Relaxed crystal structures

Ca2Bi2O5 (P-1), relaxed in HSE06:
{"group": "P-1", "cell": {"a": 10.131, "b": 10.348, "c": 10.534, "alpha": 107.66, "beta": 116.65, "gamma": 94.13}, "sites": [["Ca", "2i", 0.0185, 0.4435, 0.3356], ["Ca", "2i", 0.0754, 0.6691, 0.1619], ["Ca", "2i", 0.1566, 0.914, 0.9751], ["Ca", "2i", 0.2968, 0.2827, 0.1839], ["Ca", "2i", 0.395, 0.6508, 0.4847], ["Ca", "2i", 0.4034, 0.8386, 0.8523], ["Bi", "2i", 0.0752, 0.8086, 0.5376], ["Bi", "2i", 0.1906, 0.0714, 0.3318], ["Bi", "2i", 0.2483, 0.1611, 0.8185], ["Bi", "2i", 0.29, 0.549, 0.0143], ["Bi", "2i", 0.3463, 0.4258, 0.6445], ["Bi", "2i", 0.4789, 0.9359, 0.3017], ["O", "2i", 0.027, 0.0512, 0.7187], ["O", "2i", 0.0729, 0.5773, 0.9218], ["O", "2i", 0.1029, 0.1196, 0.1412], ["O", "2i", 0.1209, 0.4257, 0.5759], ["O", "2i", 0.1392, 0.7658, 0.7361], ["O", "2i", 0.1536, 0.6715, 0.4108], ["O", "2i", 0.192, 0.3373, 0.9625], ["O", "2i", 0.2201, 0.8844, 0.2173], ["O", "2i", 0.3009, 0.9583, 0.6809], ["O", "2i", 0.3269, 0.4055, 0.434], ["O", "2i", 0.3279, 0.0976, 0.9987], ["O", "2i", 0.3209, 0.603, 0.2304], ["O", "2i", 0.3999, 0.8446, 0.0715], ["O", "2i", 0.4304, 0.1334, 0.3391], ["O", "2i", 0.4424, 0.6353, 0.725]]}

CaBiS2I (C2/m), relaxed in HSE06:
{"group": "C2/m", "cell": {"a": 13.757, "b": 4.131, "c": 10.391, "beta": 93.53}, "sites": [["Ca", "2a", 0, 0, 0], ["Ca", "2c", 0, 0, 0.5], ["Bi", "4i", 0.29, 0, 0.178], ["S", "4i", 0.0896, 0, 0.7605], ["S", "4i", 0.3544, 0, 0.952], ["I", "4i", 0.3587, 0, 0.5952]]}

CaYBiSe4 (P2/m), relaxed in HSE06:
{"group": "P2/m", "cell": {"a": 7.097, "b": 4.158, "c": 7.194, "beta": 108.08}, "sites": [["Ca", "1a", 0, 0, 0], ["Y", "1g", 0.5, 0, 0.5], ["Bi", "1f", 0, 0.5, 0.5], ["Se", "2m", 0.2504, 0, 0.7406], ["Se", "2n", 0.2621, 0.5, 0.2562]]}

CaYBiSe4 (Pnma), relaxed in HSE06:
{"group": "Pnma", "cell": {"a": 13.698, "b": 4.08, "c": 13.833}, "sites": [["Ca", "4c", 0.3739, 0.25, 0.9168], ["Bi", "4c", 0.1085, 0.25, 0.0837], ["Y", "4c", 0.3519, 0.75, 0.1975], ["Se", "4c", 0.9668, 0.75, 0.1237], ["Se", "4c", 0.2177, 0.25, 0.263], ["Se", "4c", 0.2505, 0.75, 0.0202], ["Se", "4c", 0.4703, 0.25, 0.1164]]}

Ca2BiO2(AsO4) (Cmc21), relaxed in HSE06:
{"group": "Cmc2_1", "cell": {"a": 8.912, "b": 12.087, "c": 5.534}, "sites": [["Ca", "8b", 0.1987, 0.1072, 0], ["Bi", "4a", 0, 0.4122, 0.0106], ["As", "4a", 0, 0.1833, 0.4535], ["O", "4a", 0, 0.0581, 0.3146], ["O", "4a", 0, 0.1778, 0.7571], ["O", "8b", 0.1508, 0.4975, 0.7501], ["O", "8b", 0.1553, 0.2465, 0.3465]]}

CaBi2Se4 (R-3m), relaxed in HSE06:
{"group": "R-3m", "cell": {"a": 4.169, "c": 42.377}, "sites": [["Ca", "3a", 0, 0, 0], ["Bi", "6c", 0, 0, 0.42], ["Se", "6c", 0, 0, 0.1224], ["Se", "6c", 0, 0, 0.293]]}

CaBi2Se4 (P2/m), relaxed in HSE06:
{"group": "P2/m", "cell": {"a": 7.137, "b": 4.193, "c": 7.321, "beta": 107.93}, "sites": [["Ca", "1a", 0, 0, 0], ["Bi", "1g", 0.5, 0, 0.5], ["Bi", "1f", 0, 0.5, 0.5], ["Se", "2m", 0.2428, 0, 0.7405], ["Se", "2n", 0.2558, 0.5, 0.2519]]}
